Relaxed surfaces of Ru2OsScAlSi3 (P-1)

Miller indices refer to the conventional cell with roughly a = 4.7 Å, b = 6.8 Å, c = 8.1 Å, alpha = 103.2°, beta = 106.5°, gamma = 100.2°. A slab's termination, or an adsorbate's site, needn't be the most stable one. Unless it was free, the lattice is the bulk crystal's, which may come from another functional.

A (10-1) slab (6 Al, 6 Os, 12 Ru, 6 Sc and 18 Si atoms), relaxed in r2SCAN with the first 16 atoms held:
48
Lattice="6.8079 0 0 -2.6488 7.6646 0 0 0 27.1641" pbc="T T F"
Al 1.828 0.341 11.941
Ru 0.34 3.805 11.961
Si 6.052 1.576 12.251
Si -1.676 4.901 12.428
Sc 3.049 3.043 12.64
Si 1.64 5.8 12.723
Ru 3.905 6.799 12.951
Os 4.054 0.499 13.216
Os 1.086 1.658 13.948
Ru 5.393 3.023 14.213
Si 0.85 4.021 14.441
Sc -0.558 6.778 14.524
Si 4.167 4.921 14.736
Si 5.895 0.581 14.913
Al 3.311 1.816 15.223
Ru 2.151 6.017 15.204
Si -0.58 4.207 7.529
Al 0.029 6.956 7.465
Ru 1.121 2.789 7.692
Si 0.035 0.569 7.88
Sc 4.063 2.221 8.136
Si 2.414 4.787 8.205
Ru 4.761 5.642 8.486
Os 2.214 7.156 8.649
Os 1.955 0.588 9.464
Ru -0.57 1.887 9.879
Si 1.695 2.97 9.972
Sc 0.326 5.706 10.013
Si 5.058 3.89 10.191
Si 4.083 7.178 10.413
Al 4.151 0.755 10.701
Ru 2.982 4.982 10.712
Al 0.988 1.402 16.463
Ru -0.492 4.84 16.453
Si 5.215 2.643 16.751
Si 4.24 5.932 16.973
Sc 2.165 4.115 17.151
Si 0.796 6.851 17.192
Ru 5.709 0.27 17.285
Os 3.184 1.569 17.7
Os 0.276 2.665 18.515
Ru 4.537 4.18 18.678
Si 0.077 5.035 18.959
Sc -1.573 7.601 19.028
Si 5.105 1.588 19.284
Ru 1.369 7.033 19.472
Si 3.071 5.615 19.635
Al 2.462 2.865 19.699

A (011) slab (6 Al, 6 Os, 12 Ru, 6 Sc and 18 Si atoms), relaxed in r2SCAN:
48
Lattice="4.6935 0 0 1.2512 11.6758 0 0 0 27.2303" pbc="T T F"
Sc 3.619 8.945 7.597
Si 2.352 4.464 7.964
Si 5.815 10.721 8.247
Al 1.233 6.947 8.385
Si 1.002 1.711 8.503
Ru 4.671 3.76 8.503
Ru 3.446 11.458 8.702
Os 3.584 6.392 8.839
Si 3.346 1.89 9.446
Os 2.102 9.051 9.784
Ru 2.46 4.022 10.327
Al 4.467 8.304 10.276
Si 4.737 4.979 10.523
Ru 5.7 11.637 10.463
Si 3.374 10.924 10.995
Sc 2.366 6.66 11.218
Sc 0.741 2.29 11.451
Si 1.063 9.71 11.994
Si 3.314 3.978 12.537
Ru 3.38 8.89 12.559
Al 3.466 0.65 12.716
Ru 0.967 4.985 12.829
Os 2.372 11.554 13.116
Si 4.581 7.021 13.263
Si 2.197 7.089 13.968
Os 4.407 2.557 14.114
Ru 1.117 9.125 14.401
Al 2.061 1.785 14.514
Ru 3.398 5.22 14.671
Si 3.464 10.132 14.693
Si 1.022 4.401 15.236
Sc 0.093 0.144 15.779
Sc 4.412 7.45 16.013
Si 3.404 3.186 16.235
Si 2.041 9.131 16.707
Ru 1.079 2.473 16.767
Ru 4.319 10.088 16.903
Al 2.311 5.807 16.955
Os 4.677 5.059 17.447
Si 2.181 0.545 17.784
Os 3.195 7.718 18.391
Ru 3.332 2.652 18.529
Si 4.525 0.723 18.727
Ru 2.108 10.351 18.727
Al 0.852 7.163 18.845
Si 0.963 3.389 18.984
Si 4.426 9.646 19.267
Sc 3.159 5.165 19.633

A (10-2) slab (6 Al, 6 Os, 12 Ru, 6 Sc and 18 Si atoms), relaxed in r2SCAN with the first 18 atoms held:
48
Lattice="6.8079 0 0 3.3248 9.8291 0 0 0 25.3751" pbc="T T F"
Sc 6.25 8.512 10.921
Sc 3.049 4.329 10.952
Si 6.052 2.845 11.276
Al 1.828 1.605 11.565
Ru 8.959 8.145 11.873
Si 4.167 6.957 11.958
Si 7.658 6.022 12.107
Ru 5.393 5.029 12.361
Os 4.054 2.328 12.627
Os 7.894 3.695 12.748
Ru 6.554 0.994 13.014
Si 4.289 0.001 13.268
Si 4.297 8.895 13.417
Ru 6.313 7.707 13.502
Al 3.311 4.418 13.81
Si 5.895 3.178 14.099
Sc 2.091 1.694 14.423
Sc 9.022 7.34 14.454
Sc 3.947 1.609 7.602
Si 3.357 9.628 7.996
Al 5.942 8.301 8.142
Si 5.158 3.941 8.517
Ru 3.073 4.955 8.586
Si 1.704 3.046 8.765
Ru 6.245 1.962 8.998
Os 8.126 9.123 9.075
Os 1.954 0.693 9.2
Ru 3.885 7.816 9.561
Si 8.393 6.779 9.682
Si 5.141 5.914 9.764
Ru 7.112 4.673 9.976
Al 4.163 1.34 10.358
Si 6.717 0.116 10.628
Si 5.23 5.907 14.747
Al 7.785 4.683 15.017
Ru 4.835 1.35 15.399
Si 6.806 0.109 15.611
Si 6.878 9.073 15.693
Ru 4.579 8.036 15.814
Os 3.186 5.33 16.175
Os 7.146 6.729 16.301
Ru 5.702 4.061 16.377
Si 3.436 2.977 16.611
Ru 2.066 1.068 16.789
Si 6.79 2.082 16.858
Al 9.33 7.551 17.233
Si 5.107 6.224 17.379
Sc 8 4.414 17.773

A (010) slab (4 Al, 4 Os, 8 Ru, 4 Sc and 12 Si atoms), relaxed in r2SCAN:
32
Lattice="4.6935 0 0 -2.2321 7.7961 0 0 0 26.553" pbc="T T F"
Al 1.093 1.693 7.612
Si 2.44 4.098 7.649
Sc 1.449 7.031 7.79
Os 3.433 1.904 8.108
Ru 0.068 4.563 8.386
Si -1.117 6.083 9.608
Si -0.019 2.747 10.03
Ru 2.314 3.685 10.03
Si 2.284 1.126 10.093
Ru 4.605 0.141 10.238
Si 1.171 5.701 10.323
Ru 0.144 7.149 11.906
Os 3.625 2.062 12.107
Al 1.276 2.916 12.224
Sc -1.359 4.92 12.216
Si -2.215 7.788 12.711
Si 1.046 5.908 13.842
Sc 2.422 0.979 14.337
Al -0.213 2.984 14.329
Os 2.131 3.838 14.446
Ru -1.313 6.547 14.647
Si 4.585 0.199 16.23
Ru 1.151 5.759 16.315
Ru 3.442 2.214 16.523
Si 1.082 3.152 16.523
Si -1.221 4.774 16.46
Si -0.052 7.612 16.945
Ru 0.994 1.337 18.167
Os 2.324 3.996 18.445
Sc 2.075 6.665 18.763
Si 3.317 1.802 18.904
Al -0.03 4.206 18.941

A (001) slab (4 Al, 4 Os, 8 Ru, 4 Sc and 12 Si atoms), relaxed in r2SCAN:
32
Lattice="4.6935 0 0 -1.2102 6.6995 0 0 0 29.2863" pbc="T T F"
Si 2.826 5.609 7.966
Ru 2.266 3.316 8.134
Si -0.169 2.552 8.325
Sc 1.99 0.658 8.556
Ru -0.16 4.795 9.275
Si 2.202 4.519 10.205
Al 0.003 0.069 10.526
Os 0.895 2.422 10.504
Al 3.251 2.098 11.234
Os 1.168 6.412 11.376
Si -0.145 4.289 11.718
Ru 2.188 4.052 12.678
Sc 1.131 1.444 13.066
Si 2.225 6.354 13.563
Ru -0.101 5.402 13.948
Si 3.335 2.991 14.383
Si 0.941 3.543 14.903
Ru 4.377 1.132 15.338
Si 2.051 0.179 15.724
Sc 3.144 5.089 16.22
Ru 2.088 2.482 16.609
Si -0.273 2.245 17.569
Os 3.108 0.121 17.91
Al 1.025 4.436 18.052
Os 3.381 4.112 18.782
Al -0.421 6.464 18.76
Si 2.073 2.015 19.082
Ru -0.258 1.739 20.012
Sc 2.286 5.875 20.731
Si -0.249 3.982 20.962
Ru 2.01 3.218 21.153
Si 1.45 0.924 21.32

A (10-1) slab (10 Al, 10 Os, 20 Ru, 10 Sc and 30 Si atoms), relaxed in r2SCAN with the first 32 atoms held:
80
Lattice="6.8079 0 0 -2.6488 7.6646 0 0 0 36.1463" pbc="T T F"
Os 1.086 1.658 13.948
Ru 5.393 3.023 14.213
Si 0.85 4.021 14.441
Sc -0.558 6.778 14.524
Si 4.167 4.921 14.736
Si 5.895 0.581 14.913
Al 3.311 1.816 15.223
Ru 2.151 6.017 15.204
Al 0.994 1.419 16.432
Ru -0.495 4.883 16.452
Si 5.218 2.654 16.742
Si 4.297 5.979 16.919
Sc 2.214 4.122 17.131
Si 0.806 6.879 17.214
Ru 5.719 0.213 17.442
Os 3.219 1.577 17.707
Os 0.251 2.737 18.439
Ru 4.559 4.101 18.704
Si 0.016 5.1 18.933
Sc 1.256 0.192 19.015
Si 3.332 6 19.227
Si 5.061 1.66 19.404
Al 2.477 2.895 19.714
Ru 1.317 7.096 19.695
Al 0.16 2.498 20.923
Ru -1.329 5.962 20.943
Si 4.383 3.733 21.233
Si 3.463 7.058 21.41
Sc 1.38 5.2 21.622
Si 2.621 0.293 21.705
Ru 4.885 1.292 21.933
Os 2.385 2.656 22.198
Si -0.587 4.221 7.511
Al 0.022 6.965 7.466
Ru 1.105 2.795 7.701
Si 0.024 0.581 7.889
Sc 4.066 2.217 8.135
Si 2.411 4.789 8.208
Ru 4.755 5.644 8.487
Os 2.208 7.16 8.654
Os 1.948 0.591 9.468
Ru -0.575 1.887 9.901
Si 1.686 2.974 9.976
Sc 0.319 5.704 10.008
Si 5.05 3.89 10.183
Si 4.079 7.179 10.417
Al 4.147 0.746 10.708
Ru 2.981 4.991 10.718
Al 1.821 0.342 11.936
Ru 0.347 3.821 11.977
Si 6.035 1.561 12.281
Si -1.681 4.905 12.407
Sc 3.065 3.039 12.609
Si 1.638 5.799 12.727
Ru 3.905 6.792 12.976
Os 4.044 0.491 13.225
Os -0.573 3.823 22.921
Ru 3.725 5.187 23.17
Si -0.816 6.179 23.419
Sc 0.405 1.275 23.537
Si 2.503 7.073 23.739
Si 4.244 2.753 23.865
Ru 3.124 0.493 24.17
Al 1.649 3.972 24.21
Al -0.676 3.568 25.438
Ru -2.159 6.988 25.429
Si 3.551 4.8 25.73
Si 5.229 0.424 25.964
Sc 0.503 6.275 26.138
Si 1.784 1.34 26.17
Ru 4.046 2.427 26.245
Os 1.522 3.723 26.678
Os -1.386 4.819 27.492
Ru 2.875 6.335 27.659
Si -1.589 7.19 27.938
Sc -0.596 2.097 28.011
Si 3.447 3.733 28.257
Ru 2.365 1.519 28.445
Si 4.057 0.093 28.635
Al 0.799 5.013 28.681
